Relaxed structures: CuFeSb

In CuFeSb, every Sb atom was replaced by Pb or Bi. Each began in the structure of CuFeSb, and the atoms and the lattice relaxed within its symmetry.

CuFeSb (P4/nmm), spin-polarized, relaxed in rVV10 (our DFT code):
{"group": "P4/nmm", "origin": 2, "cell": {"a": 3.943, "c": 6.365}, "sites": [["Cu", "2c", 0.25, 0.25, 0.7293], ["Fe", "2a", 0.25, 0.75, 0], ["Sb", "2c", 0.25, 0.25, 0.2994]]}

CuFePb (P4/nmm), spin-polarized, relaxed in rVV10 (our DFT code) (doubtful):
{"group": "P4/nmm", "origin": 2, "cell": {"a": 3.892, "c": 6.991}, "sites": [["Cu", "2c", 0.25, 0.25, 0.7619], ["Fe", "2a", 0.25, 0.75, 0], ["Pb", "2c", 0.25, 0.25, 0.3292]]}

CuFePb (P4/nmm), spin-polarized, relaxed in r2SCAN (our DFT code) (doubtful):
{"group": "P4/nmm", "origin": 2, "cell": {"a": 3.859, "c": 6.828}, "sites": [["Cu", "2c", 0.25, 0.25, 0.7501], ["Fe", "2a", 0.25, 0.75, 0], ["Pb", "2c", 0.25, 0.25, 0.3278]]}

CuFeBi (P4/nmm), spin-polarized, relaxed in rVV10 (our DFT code) (doubtful):
{"group": "P4/nmm", "origin": 2, "cell": {"a": 4.005, "c": 6.815}, "sites": [["Bi", "2c", 0.25, 0.25, 0.3111], ["Cu", "2c", 0.25, 0.25, 0.7656], ["Fe", "2a", 0.25, 0.75, 0]]}

CuFeBi (P4/nmm), spin-polarized, relaxed in r2SCAN (our DFT code) (doubtful):
{"group": "P4/nmm", "origin": 2, "cell": {"a": 3.947, "c": 6.763}, "sites": [["Bi", "2c", 0.25, 0.25, 0.3125], ["Cu", "2c", 0.25, 0.25, 0.7568], ["Fe", "2a", 0.25, 0.75, 0]]}

CuFePb (P4/nmm), held on the lattice of CuFeSb, spin-polarized, relaxed in PBEsol (VASP) (doubtful):
{"group": "P4/nmm", "origin": 2, "cell": {"a": 3.849, "c": 6.203}, "sites": [["Cu", "2c", 0.25, 0.25, 0.7474], ["Fe", "2a", 0.25, 0.75, 0], ["Pb", "2c", 0.25, 0.25, 0.3221]]}

CuFePb (P4/nmm), held on the lattice of CuFeSb, spin-polarized, relaxed in rVV10 (our DFT code):
{"group": "P4/nmm", "origin": 2, "cell": {"a": 3.943, "c": 6.366}, "sites": [["Cu", "2c", 0.25, 0.25, 0.751], ["Fe", "2a", 0.25, 0.75, 0], ["Pb", "2c", 0.25, 0.25, 0.3245]]}

CuFePb (P4/nmm), held on the lattice of CuFeSb, spin-polarized, relaxed in r2SCAN (our DFT code) (doubtful):
{"group": "P4/nmm", "origin": 2, "cell": {"a": 3.875, "c": 6.369}, "sites": [["Cu", "2c", 0.25, 0.25, 0.7447], ["Fe", "2a", 0.25, 0.75, 0], ["Pb", "2c", 0.25, 0.25, 0.3255]]}
